Relaxed surfaces of ZnMoN2 (P63/mmc)

Miller indices refer to the conventional cell with roughly a = 2.9 Å, c = 10.8 Å. A slab's termination, or an adsorbate's site, needn't be the most stable one. Unless it was free, the lattice is the bulk crystal's, which may come from another functional.

A (0001) slab (4 Mo, 8 N and 4 Zn atoms), relaxed in r2SCAN:
16
Lattice="2.9043 0 0 0 5.0305 0 0 0 25.3889" pbc="T T F"
Zn 0 4.94 7.485
N 1.452 0.786 8.743
N 0 3.387 8.764
Mo 1.452 2.521 9.916
Mo 0 5.017 10.047
N 1.452 0.851 11.29
N 0 3.33 11.273
Zn 1.452 2.504 12.648
Zn 0 0.011 12.741
N 0 1.664 14.099
N 1.452 4.216 14.116
Mo 1.452 2.529 15.342
Mo 0 5.025 15.473
N 0 1.729 16.646
N 1.452 4.159 16.625
Zn 1.452 2.606 17.904

A (0001) slab (2 Mo, 4 N and 2 Zn atoms), relaxed in r2SCAN with the first 4 atoms held:
8
Lattice="2.9043 0 0 -1.4522 2.5152 0 0 0 23.9793" pbc="T T F"
Mo 0 0 9.992
N 1.452 0.838 11.285
Zn 0 0 12.694
N 0 1.677 14.104
Zn 0 0 7.222
N 1.452 0.838 8.722
Mo 0 0 15.46
N 0 1.677 16.529

A (10-14) slab (12 Mo, 24 N and 12 Zn atoms), relaxed in r2SCAN:
48
Lattice="2.9043 0 0 0 14.7667 0 0 0 24.4789" pbc="T T F"
Zn 0 12.235 6.566
N 0 14.07 7.227
N 1.452 2.407 7.285
Zn 0 3.813 7.617
N 0 8.888 7.647
Mo 1.452 0.609 7.764
Zn 1.452 10.405 7.791
Mo 1.452 7.544 7.935
N 1.452 5.533 8.018
N 1.452 11.935 9.079
N 0 0.76 9.26
Mo 0 13.391 9.38
Mo 0 5.812 9.576
Zn 1.452 2.309 9.674
N 1.452 7.367 9.827
N 0 3.787 9.942
N 1.452 13.68 10.89
N 0 10.142 10.97
Zn 0 8.116 11.137
Mo 1.452 11.58 11.149
Zn 0 0.536 11.407
Mo 1.452 4.176 11.45
N 0 5.674 11.662
N 1.452 2.115 11.83
N 0 11.995 12.649
N 1.452 8.436 12.817
Mo 0 9.934 13.029
Zn 1.452 13.574 13.072
Mo 0 2.53 13.33
Zn 1.452 5.994 13.342
N 1.452 3.968 13.509
N 0 0.431 13.589
N 1.452 10.323 14.537
N 0 6.743 14.652
Zn 0 11.801 14.805
Mo 1.452 8.298 14.903
Mo 1.452 0.719 15.099
N 1.452 13.35 15.219
N 0 2.175 15.4
Mo 0 6.566 16.544
N 0 8.577 16.461
Zn 0 3.705 16.688
Mo 0 13.501 16.714
N 1.452 5.222 16.832
Zn 1.452 10.297 16.862
N 0 11.704 17.194
N 1.452 0.04 17.252
Zn 1.452 1.875 17.913
